Relaxed surfaces of Zr8C2N (C2/m)

Miller indices refer to the conventional cell with roughly a = 10.5 Å, b = 7.8 Å, c = 5.0 Å, beta = 90.9°. A slab's termination, or an adsorbate's site, needn't be the most stable one. Unless it was free, the lattice is the bulk crystal's, which may come from another functional.

A (001) slab with Cl added as an adsorbate (C4ClN2Zr16), relaxed in RPBE with the first 11 atoms held:
23
Lattice="6.5367 0 0 -1.8971 6.2553 0 0 0 22.5606" pbc="T T F"
Zr 5.104 1.063 6.167
C 3.3 2.401 6.299
Zr 1.87 0.664 6.353
Zr 4.547 4.274 6.353
Zr 1.463 3.763 6.576
N -1.869 6.234 7.459
Zr 0.142 1.908 8.683
Zr 2.855 5.566 8.683
Zr 3.329 2.379 8.826
Zr -0.394 5.141 8.813
C 1.431 3.787 8.851
C 3.371 2.351 11.2
Zr 1.478 3.751 11.214
Zr 5.207 0.995 11.262
Zr 1.952 0.554 11.406
Zr 4.673 4.234 11.402
N -1.764 6.157 12.597
Zr 3.354 2.365 13.44
Zr 0.268 1.876 13.738
C 1.509 3.728 13.731
Zr 2.915 5.457 13.732
Zr -0.278 5.044 13.93
Cl 6.501 0.028 15.726

A (001) slab with Cl added as an adsorbate (C4ClN2Zr16), relaxed in RPBE with the first 11 atoms held:
23
Lattice="6.5367 0 0 -1.8971 6.2553 0 0 0 22.5606" pbc="T T F"
Zr 5.104 1.063 6.167
C 3.3 2.401 6.299
Zr 1.87 0.664 6.353
Zr 4.547 4.274 6.353
Zr 1.463 3.763 6.576
N -1.869 6.234 7.459
Zr 0.142 1.908 8.683
Zr 2.855 5.566 8.683
Zr 3.329 2.379 8.826
Zr -0.394 5.141 8.813
C 1.431 3.787 8.851
Zr 5.191 1 11.242
C 3.364 2.353 11.232
Zr 1.474 3.754 11.226
Zr 1.95 0.574 11.38
Zr 4.655 4.225 11.379
N -1.784 6.172 12.613
Zr 3.349 2.365 13.522
Zr 0.238 1.89 13.711
C 1.52 3.72 13.74
Zr 2.898 5.48 13.709
Zr -0.287 5.059 13.81
Cl 4.894 1.217 15.528
